Relaxed point defects in KNaZn2P2 (P-3m1)

Each is one defect in a periodic cell, named by the atoms that it adds and removes. Nearby atoms may have rearranged, and its site needn't be the most stable one. Unless it was free, the lattice is the bulk crystal's, which may come from another functional.

K in place of one P atom (K10Na9P17Zn18, charge -2), loosely relaxed in r2SCAN+rVV10:
54
Lattice="6.0387 -3.4864 -9.2109 0 6.9729 -9.2109 6.0387 3.4864 9.2109" pbc="T T T"
Zn 7.881 4.734 -14.075
Na 5.478 3.431 -13.919
Zn 6.196 5.729 -12.236
Zn 8.047 2.329 -12.146
Zn 10.057 5.803 -12.084
Zn 5.982 -1.134 -11.754
P 5.99 1.191 -11.808
Zn 2.057 5.809 -11.805
Zn 3.972 2.36 -11.728
P 4.072 4.675 -11.669
P 8.164 4.572 -11.49
K 8.098 0.45 -9.472
K 11.722 6.677 -9.489
K 6.025 3.484 -9.203
K 1.978 3.554 -9.151
K 4.139 6.914 -9.206
K 7.39 -1.958 -7.796
Zn 5.944 0.8 -7.042
P 7.981 2.347 -6.759
P 3.983 2.369 -6.755
P 10.01 5.882 -6.783
P 6.004 5.834 -6.728
Zn 8.07 4.638 -6.642
Zn 3.921 4.685 -6.541
P 1.944 5.92 -6.066
Na 4.105 -0.039 -4.772
Na 6.012 3.368 -4.754
Na 7.869 0.498 -4.703
Na 8.135 7.033 -4.742
Na 1.985 3.355 -4.616
Na 9.982 3.53 -4.615
Na 4.329 6.813 -4.598
P 10.011 1.179 -2.621
Zn 4.047 2.29 -2.564
P 4.055 4.62 -2.584
Zn 6.06 5.788 -2.575
P 6.079 8.11 -2.601
P 6.034 1.105 -2.456
Zn 7.993 2.348 -2.514
P 8.032 4.654 -2.44
P 1.98 1.174 -2.337
K 9.959 3.569 -0.103
K 8.049 0.018 0.013
K 5.975 3.475 0.083
K 4.067 6.953 0.057
Zn 10.33 1.419 2.065
P 8.033 2.354 2.542
Zn 8.022 4.676 2.524
P 6.008 5.849 2.526
Zn 5.988 1.229 2.674
Zn 3.971 4.678 2.664
Zn 5.984 8.194 2.692
P 3.915 2.331 2.989
Na 6.113 3.57 4.585

K in place of one P atom (K10Na9P17Zn18, charge +3, atomic moments summing to 0.4 μB), loosely relaxed in r2SCAN+rVV10:
54
Lattice="6.0387 -3.4864 -9.2109 0 6.9729 -9.2109 6.0387 3.4864 9.2109" pbc="T T T"
Na 6.058 3.318 -13.87
Zn 6.038 5.747 -12.018
P 4.017 4.637 -11.869
Zn 4.032 2.322 -11.83
Zn 8.032 2.318 -11.784
P 8.051 4.635 -11.815
Zn 6.039 -1.178 -11.71
P 6.028 1.137 -11.67
Zn 2.006 5.805 -11.73
Zn 10.067 5.806 -11.723
K 7.975 6.915 -9.353
K 4.108 6.921 -9.333
K 6.043 3.42 -9.212
K 2.098 3.466 -9.225
K 9.995 3.451 -9.207
K 5.931 -0.384 -7.413
P 10.082 5.641 -6.756
P 2.04 5.685 -6.755
P 6.062 5.797 -6.78
Zn 4.074 4.587 -6.661
P 4.119 2.249 -6.598
P 8.014 2.208 -6.625
Zn 8.021 4.552 -6.63
Zn 9.681 7.808 -6.601
Zn 2.296 7.907 -6.62
Zn 6.084 1.718 -5.378
Na 8.362 -0.131 -4.568
Na 1.969 3.493 -4.591
Na 10.145 3.469 -4.61
Na 3.72 -0.083 -4.537
Na 5.973 4.146 -4.476
Na 7.911 6.944 -4.478
Na 4.108 6.96 -4.509
P 6.038 1.152 -3.039
Zn 8.056 2.35 -2.774
Zn 4.018 2.351 -2.732
P 8.022 4.678 -2.585
P 2.02 1.161 -2.469
P 10.052 1.162 -2.486
P 4.031 4.676 -2.507
Zn 6.03 5.876 -2.391
P 6.033 8.16 -2.436
K 2.288 3.518 -0.155
K 9.747 3.56 -0.222
K 6.043 3.443 -0.066
K 6.049 10.349 -0.002
P 6.064 5.751 2.427
Zn 6.071 1.119 2.526
P 4.08 2.326 2.461
P 8.061 2.361 2.452
Zn 6.076 8.037 2.514
Zn 4.047 4.653 2.617
Zn 8.092 4.697 2.627
Na 6.051 3.492 4.65

K in place of one P atom (K10Na9P17Zn18, charge +1, atomic moments summing to 0.4 μB), loosely relaxed in r2SCAN+rVV10:
54
Lattice="6.0387 -3.4864 -9.2109 0 6.9729 -9.2109 6.0387 3.4864 9.2109" pbc="T T T"
Na 6.004 3.417 -13.879
Zn 6.041 5.78 -11.929
Zn 4.045 2.309 -11.758
Zn 8.041 2.311 -11.775
Zn 2.018 5.783 -11.752
Zn 6.042 -1.207 -11.725
P 4.035 4.622 -11.736
P 8.047 4.624 -11.71
Zn 10.064 5.788 -11.729
P 6.043 1.116 -11.543
K 4.051 6.923 -9.268
K 8.021 6.94 -9.273
K 2.057 3.447 -9.18
K 10.014 3.444 -9.188
K 6.043 3.474 -9.153
K 6.105 0.128 -7.813
P 10.055 5.733 -6.763
P 6.031 5.797 -6.77
P 2.008 5.723 -6.712
Zn 4.034 4.57 -6.609
Zn 8.047 4.593 -6.618
P 4.086 2.233 -6.465
P 7.983 2.276 -6.365
Zn 6.026 1.412 -5.194
Na 8.105 6.99 -4.659
Na 3.806 -0.252 -4.617
Na 8.273 -0.219 -4.572
Na 1.936 3.476 -4.628
Na 10.128 3.49 -4.614
Na 6.067 4.005 -4.565
Na 4.015 6.969 -4.628
Zn 4.034 2.339 -2.807
Zn 8.058 2.345 -2.777
P 6.043 1.17 -2.743
P 2.028 1.137 -2.557
P 4.049 4.68 -2.61
P 8.04 4.681 -2.576
P 10.056 1.14 -2.52
Zn 6.048 5.876 -2.512
P 6.038 8.154 -2.487
K 2.454 3.4 -0.26
K 9.662 3.429 -0.193
K 6.035 3.471 -0.041
K 6.062 10.344 -0.034
Zn 10.138 1.074 2.367
P 3.962 2.287 2.445
P 6.023 5.746 2.442
Zn 1.955 1.053 2.532
Zn 6.028 1.136 2.524
P 8.075 2.281 2.481
Zn 6.023 8.066 2.511
Zn 3.977 4.633 2.643
Zn 8.059 4.623 2.637
Na 6.032 3.453 4.618

K in place of one P atom (K10Na9P17Zn18, charge -1, atomic moments summing to 0.5 μB), loosely relaxed in r2SCAN+rVV10:
54
Lattice="6.0387 -3.4864 -9.2109 0 6.9729 -9.2109 6.0387 3.4864 9.2109" pbc="T T T"
Zn 7.923 4.715 -14.09
Na 5.531 3.374 -13.867
Zn 6.181 5.728 -12.225
Zn 8.053 2.317 -12.141
Zn 10.061 5.801 -12.076
Zn 5.983 -1.134 -11.757
P 5.988 1.187 -11.809
Zn 2.047 5.811 -11.786
Zn 3.971 2.355 -11.727
P 4.064 4.671 -11.687
P 8.156 4.57 -11.531
K 8.086 0.441 -9.483
K 11.716 6.72 -9.493
K 6.022 3.506 -9.241
K 1.985 3.556 -9.16
K 4.132 6.914 -9.213
K 7.385 -1.967 -7.786
Zn 5.884 0.839 -6.994
P 7.979 2.322 -6.795
P 10.05 5.91 -6.808
P 3.984 2.355 -6.742
Zn 8.068 4.65 -6.701
P 6.021 5.832 -6.738
Zn 3.952 4.675 -6.536
P 1.974 5.907 -6.094
Na 4.046 0.015 -4.681
Na 7.911 0.481 -4.689
Na 6.026 3.381 -4.73
Na 8.128 7.027 -4.711
Na 1.986 3.358 -4.604
Na 9.995 3.526 -4.617
Na 4.35 6.805 -4.594
P 10.011 1.177 -2.608
Zn 4.042 2.297 -2.558
P 4.059 4.62 -2.586
Zn 6.062 5.79 -2.57
P 6.076 8.113 -2.592
P 6.03 1.106 -2.491
Zn 7.991 2.344 -2.526
P 8.031 4.651 -2.466
P 1.978 1.176 -2.331
K 9.929 3.555 -0.114
K 8.01 -0.004 -0.031
K 4.076 6.949 0.018
K 5.97 3.476 0.063
Zn 10.244 1.448 2.251
P 8.034 2.373 2.536
Zn 8.014 4.692 2.524
P 5.998 5.855 2.526
Zn 3.978 4.662 2.642
Zn 6.001 1.215 2.658
Zn 6.018 8.197 2.674
P 3.932 2.323 2.964
Na 6.102 3.573 4.596

K in place of one Zn atom (K10Na9P18Zn17, charge -1), loosely relaxed in r2SCAN+rVV10:
54
Lattice="6.0387 -3.4864 -9.2109 0 6.9729 -9.2109 6.0387 3.4864 9.2109" pbc="T T T"
Na 6.034 3.176 -13.77
Zn 6.026 -1.164 -11.746
P 6.029 1.16 -11.681
Zn 3.977 2.339 -11.728
Zn 8.094 2.321 -11.721
Zn 1.988 5.755 -11.703
Zn 10.071 5.753 -11.691
P 3.942 4.613 -11.614
P 8.133 4.582 -11.566
K 6.031 3.621 -9.31
K 4.067 6.9 -9.232
K 8 6.897 -9.234
P 6.046 -1.17 -6.94
Zn 6.048 1.151 -6.706
P 4.037 2.316 -6.688
P 8.064 2.32 -6.702
P 2.022 5.809 -6.693
P 10.071 5.807 -6.702
Zn 4.038 4.643 -6.587
Zn 8.048 4.647 -6.603
P 6.044 5.807 -6.624
Na 3.613 0.133 -4.593
Na 8.504 0.174 -4.636
Na 6.037 3.409 -4.497
Na 2.033 3.477 -4.533
Na 10.038 3.493 -4.534
Na 3.989 6.996 -4.529
Na 8.08 6.991 -4.534
K 6.084 -0.986 -3.87
P 4.023 4.631 -2.56
Zn 6.036 5.793 -2.579
P 1.992 1.148 -2.477
P 10.054 1.145 -2.465
P 8.045 4.635 -2.537
P 6.031 8.116 -2.52
Zn 4.048 2.335 -2.441
Zn 8.004 2.331 -2.435
P 6.019 1.293 -2.081
K 2.04 3.495 -0.041
K 10.038 3.495 -0.036
K 6.044 3.591 0.035
K 4.05 6.956 -0.006
K 8.042 6.96 -0.008
K 6.034 10.424 -0.028
Zn 2.018 1.167 2.538
Zn 10.072 1.165 2.545
P 4.041 2.337 2.502
P 8.055 2.333 2.505
Zn 4.057 4.671 2.495
Zn 8.042 4.663 2.517
P 6.051 5.83 2.522
Zn 6.044 8.137 2.538
Zn 6.045 1.155 2.577
Na 6.033 3.46 4.664

Na in place of one P atom (K9Na10P17Zn18, charge +2), relaxed in r2SCAN+rVV10:
54
Lattice="6.0387 -3.4864 -9.2109 0 6.9729 -9.2109 6.0387 3.4864 9.2109" pbc="T T T"
Na 6.061 3.259 -13.805
P 4.015 4.649 -11.871
Zn 6.035 5.803 -11.932
Zn 4.018 2.315 -11.801
Zn 8.055 2.317 -11.77
P 8.05 4.647 -11.83
Zn 6.035 -1.163 -11.727
P 6.035 1.154 -11.714
Zn 1.991 5.798 -11.723
Zn 10.072 5.8 -11.731
K 6.035 3.594 -9.384
K 4.059 6.948 -9.257
K 8 6.936 -9.299
K 2.037 3.485 -9.248
K 0.007 6.951 -9.172
P 8.212 2.314 -6.75
Zn 6.084 1.881 -6.666
P 3.944 2.305 -6.731
P 10.106 5.693 -6.732
P 2.046 5.752 -6.712
P 6.071 5.763 -6.704
Zn 4.059 4.64 -6.646
Zn 8.068 4.629 -6.648
Zn 9.864 7.908 -6.633
Na 5.902 -0.77 -5.915
Na 1.992 3.481 -4.561
Na 10.118 3.457 -4.583
Na 4.055 6.948 -4.553
Na 3.655 0.141 -4.456
Na 8.369 0.083 -4.528
Na 7.976 6.925 -4.508
Na 6.026 3.657 -4.419
P 6.03 1.148 -2.746
Zn 4.016 2.329 -2.554
Zn 8.054 2.322 -2.595
P 10.069 1.159 -2.461
P 4.02 4.645 -2.471
P 8.045 4.643 -2.498
Zn 6.033 5.818 -2.485
P 6.03 8.129 -2.47
P 1.994 1.162 -2.42
K 6.047 3.42 -0.054
K 2.021 3.486 0.009
K 10.047 3.492 -0.033
K 4.033 6.967 -0.031
P 4.046 2.264 2.502
P 8.065 2.296 2.495
Zn 4.133 4.554 2.518
Zn 8.003 4.587 2.514
P 6.067 5.772 2.481
Zn 6.099 8.072 2.528
Zn 2.07 1.066 2.607
Zn 6.055 1.097 2.573
Na 6.035 3.458 4.669

Na in place of one P atom (K9Na10P17Zn18, charge -2), relaxed in r2SCAN+rVV10:
54
Lattice="6.0387 -3.4864 -9.2109 0 6.9729 -9.2109 6.0387 3.4864 9.2109" pbc="T T T"
Na 5.771 3.065 -13.75
Zn 8.013 2.352 -11.857
Zn 10.026 5.839 -11.857
Zn 5.989 5.854 -11.857
Zn 6.046 -1.163 -11.78
P 7.999 4.683 -11.798
Zn 1.985 5.808 -11.816
P 3.984 4.638 -11.652
P 5.994 1.156 -11.644
Zn 3.966 2.312 -11.648
K 8.058 0.172 -9.271
K 10.045 3.499 -9.259
K 4.13 6.906 -9.308
K 11.947 6.867 -9.29
K 8.062 6.984 -9.154
K 6.028 3.476 -9.149
K 4.208 -0.087 -9.007
Zn 8.04 4.648 -6.792
P 10.02 5.806 -6.781
P 4.057 2.319 -6.742
P 8.028 2.362 -6.746
Zn 3.956 4.648 -6.657
P 6 5.835 -6.696
P 1.952 5.857 -6.568
Zn 4.308 -2.274 -6.47
Zn 6.091 0.942 -6.374
Na 6.886 -1.621 -5.498
Na 3.967 0.014 -4.665
Na 2.01 3.452 -4.697
Na 6.044 3.465 -4.696
Na 10.002 3.524 -4.684
Na 3.92 7.032 -4.725
Na 8.096 6.982 -4.718
Na 8.278 0.469 -4.512
P 2.008 1.161 -2.663
Zn 4.01 2.349 -2.592
P 3.989 4.673 -2.574
Zn 5.992 5.84 -2.627
P 5.999 8.151 -2.577
P 6.028 1.215 -2.416
P 10.049 1.212 -2.423
Zn 8.037 2.393 -2.414
P 7.998 4.684 -2.441
K 5.982 3.5 0.043
K 8.016 7.003 0.034
Zn 2.082 1.105 1.619
P 6.037 5.808 2.43
P 8.086 2.298 2.461
Zn 8.067 4.636 2.513
Zn 4.012 4.679 2.49
Zn 6.003 8.127 2.479
Zn 6.005 1.221 2.569
P 3.944 2.35 2.658
Na 6.065 3.511 4.52

Na in place of one P atom (K9Na10P17Zn18, charge -4), relaxed in r2SCAN+rVV10:
54
Lattice="6.0387 -3.4864 -9.2109 0 6.9729 -9.2109 6.0387 3.4864 9.2109" pbc="T T T"
Na 5.753 3.226 -13.72
Zn 5.976 -1.125 -11.75
P 3.969 4.66 -11.768
Zn 1.974 5.842 -11.793
Zn 9.961 5.837 -11.765
Zn 3.916 2.37 -11.652
Zn 7.984 2.398 -11.734
P 5.951 1.194 -11.628
P 7.927 4.708 -11.524
K 4.859 6.427 -9.472
K 10 3.545 -9.138
K 1.955 3.635 -9.121
K 6.029 3.297 -9.05
Zn 4.468 -2.007 -6.772
Zn 5.958 0.619 -6.784
P 3.974 2.313 -6.691
P 7.945 2.321 -6.656
P 10.022 5.919 -6.676
Zn 8.085 4.628 -6.603
Zn 3.939 4.642 -6.53
P 6.002 5.819 -6.527
P 1.936 5.864 -6.4
Na 7.146 -1.789 -6.039
Na 3.886 0.096 -4.7
Na 6.003 3.306 -4.703
Na 8.165 7.055 -4.705
Na 1.948 3.493 -4.611
Na 9.98 3.539 -4.593
Na 3.888 7.035 -4.564
Na 8.116 0.423 -4.506
Zn 6.001 -1.113 -3.308
P 1.932 1.205 -2.715
Zn 5.953 5.857 -2.557
P 6.001 1.202 -2.47
Zn 3.977 2.328 -2.52
P 3.947 4.676 -2.462
P 9.993 1.217 -2.406
Zn 7.961 2.407 -2.428
P 7.959 4.706 -2.437
P 5.967 8.183 -2.444
K 0.051 0.012 -0.011
K 2.016 3.488 -0.012
K 9.94 3.546 0.018
K 8.175 0.077 0.148
K 5.867 3.456 0.106
Zn 2.825 0.777 1.339
P 5.962 5.866 2.438
P 8.025 2.359 2.54
Zn 7.96 4.694 2.544
Zn 3.954 4.721 2.587
Zn 5.963 8.187 2.574
Zn 5.977 1.216 2.673
P 3.944 2.406 2.866
Na 5.997 3.555 4.603

Na in place of one P atom (K9Na10P17Zn18, charge -1, atomic moments summing to 0.5 μB), relaxed in r2SCAN+rVV10:
54
Lattice="6.0387 -3.4864 -9.2109 0 6.9729 -9.2109 6.0387 3.4864 9.2109" pbc="T T T"
Na 5.782 3.057 -13.733
Zn 10.028 5.833 -11.85
Zn 5.996 5.855 -11.865
Zn 6.047 -1.166 -11.769
Zn 8.016 2.348 -11.848
P 8 4.681 -11.819
Zn 1.987 5.808 -11.821
Zn 3.971 2.309 -11.66
P 3.994 4.636 -11.701
P 5.999 1.152 -11.643
K 8.055 0.135 -9.274
K 10.032 3.504 -9.252
K 4.141 6.902 -9.332
K 11.965 6.864 -9.309
K 1.991 3.531 -9.189
K 6.034 3.485 -9.17
K 8.054 6.983 -9.18
K 4.142 -0.043 -9.079
P 4.052 2.319 -6.731
P 8.036 2.342 -6.731
Zn 8.046 4.654 -6.712
P 6.018 5.83 -6.695
P 10.052 5.819 -6.745
Zn 3.986 4.646 -6.632
P 1.977 5.843 -6.578
Zn 4.171 -2.263 -6.53
Zn 6.045 0.995 -6.43
Na 6.85 -1.623 -5.514
Na 2.008 3.456 -4.665
Na 10.035 3.502 -4.653
Na 3.925 7.032 -4.71
Na 8.071 6.971 -4.664
Na 3.939 0.045 -4.632
Na 6.044 3.488 -4.646
Na 8.289 0.45 -4.518
P 2.009 1.161 -2.631
Zn 4.011 2.351 -2.59
P 3.988 4.673 -2.567
Zn 5.99 5.839 -2.601
P 6.001 8.15 -2.579
P 6.034 1.214 -2.458
P 10.052 1.205 -2.436
Zn 8.041 2.39 -2.438
P 8.001 4.683 -2.446
K 5.99 3.497 0.025
Zn 2.117 1.07 1.651
P 6.035 5.813 2.429
P 8.08 2.32 2.471
Zn 4.024 4.668 2.478
Zn 8.062 4.655 2.522
Zn 6.029 8.125 2.483
Zn 6.019 1.201 2.575
P 3.967 2.342 2.61
Na 6.05 3.514 4.544

Na in place of one P atom (K9Na10P17Zn18, charge -3, atomic moments summing to 0.4 μB), relaxed in r2SCAN+rVV10:
54
Lattice="6.0387 -3.4864 -9.2109 0 6.9729 -9.2109 6.0387 3.4864 9.2109" pbc="T T T"
Na 5.8 3.176 -13.672
Zn 5.972 5.808 -12.259
Zn 7.998 2.358 -11.774
Zn 1.985 5.835 -11.793
Zn 9.999 5.836 -11.824
Zn 6.002 -1.148 -11.748
P 3.965 4.623 -11.688
P 7.972 4.676 -11.666
P 5.966 1.167 -11.624
Zn 3.933 2.323 -11.637
K 4.565 6.632 -9.442
K 10.018 3.546 -9.174
K 6.024 3.396 -9.123
K 1.962 3.6 -9.134
K 8.1 6.992 -9.109
Zn 6.014 0.743 -6.852
P 4.004 2.325 -6.72
P 7.99 2.344 -6.716
Zn 3.942 4.647 -6.562
Zn 8.061 4.647 -6.641
P 6 5.829 -6.61
P 10.021 5.887 -6.635
Zn 4.296 -2.121 -6.44
P 1.943 5.866 -6.436
Na 7.036 -1.734 -5.927
Na 3.973 0.156 -4.698
Na 6.023 3.351 -4.721
Na 1.957 3.481 -4.631
Na 10.007 3.534 -4.618
Na 3.898 7.02 -4.606
Na 8.104 7.006 -4.642
Na 8.153 0.414 -4.515
P 1.967 1.187 -2.701
Zn 3.992 2.341 -2.562
Zn 5.972 5.851 -2.56
P 6.01 1.184 -2.52
P 3.974 4.672 -2.498
P 5.988 8.172 -2.455
P 10.012 1.202 -2.397
Zn 7.988 2.385 -2.437
P 7.969 4.68 -2.432
K 2.043 3.556 -0.053
K 12.038 0.038 0.024
K 5.905 3.464 0.083
K 9.987 3.471 0.067
Zn 2.606 0.907 1.425
P 5.993 5.855 2.439
P 8.039 2.34 2.521
Zn 8.004 4.684 2.538
Zn 3.986 4.71 2.562
Zn 5.987 8.175 2.571
Zn 5.991 1.216 2.658
P 3.964 2.399 2.854
Na 6.043 3.559 4.579

Zn in place of one P atom (K9Na9P17Zn19, charge +3), relaxed in r2SCAN+rVV10:
54
Lattice="6.0387 -3.4864 -9.2109 0 6.9729 -9.2109 6.0387 3.4864 9.2109" pbc="T T T"
Na 6.036 3.109 -13.779
Zn 6.04 5.794 -12.092
P 4.025 4.636 -12.037
P 8.057 4.635 -12.026
Zn 4.024 2.298 -11.812
Zn 8.06 2.297 -11.809
Zn 1.999 5.807 -11.81
Zn 10.083 5.807 -11.805
Zn 6.043 -1.171 -11.724
P 6.039 1.14 -11.696
K 2.063 3.511 -9.269
K 6.044 3.507 -9.303
K 10.023 3.503 -9.262
P 10.093 5.775 -6.778
P 3.972 2.328 -6.735
P 8.103 2.326 -6.745
Zn 8.053 4.653 -6.658
P 2.005 5.773 -6.74
P 6.052 5.814 -6.739
Zn 4.058 4.658 -6.648
Zn 2.27 7.992 -6.373
Zn 9.779 7.976 -6.42
Zn 6.041 1.532 -6.259
Zn 6.063 -1.212 -5.778
Na 3.691 0.151 -4.584
Na 8.392 0.154 -4.576
Na 1.967 3.474 -4.601
Na 10.111 3.471 -4.608
Na 6.054 3.759 -4.487
Na 4.189 6.876 -4.49
Na 7.896 6.873 -4.487
P 6.043 1.153 -3.01
Zn 4.02 2.331 -2.656
Zn 8.066 2.331 -2.649
P 2.013 1.16 -2.462
P 10.071 1.161 -2.465
P 4.032 4.639 -2.474
P 8.048 4.642 -2.493
P 6.039 8.133 -2.454
Zn 6.04 5.818 -2.439
K 4.067 -0.017 -0.105
K 8.011 -0.027 -0.118
K 6.036 3.439 -0.069
K 0.015 0.003 0.009
K 2.023 3.484 0.009
K 10.054 3.498 0.005
P 6.037 5.824 2.408
P 4.063 2.375 2.488
P 8.019 2.394 2.478
Zn 4.068 4.68 2.513
Zn 8.005 4.694 2.514
Zn 6.049 8.101 2.494
Zn 6.049 1.133 2.579
Na 6.04 3.541 4.631
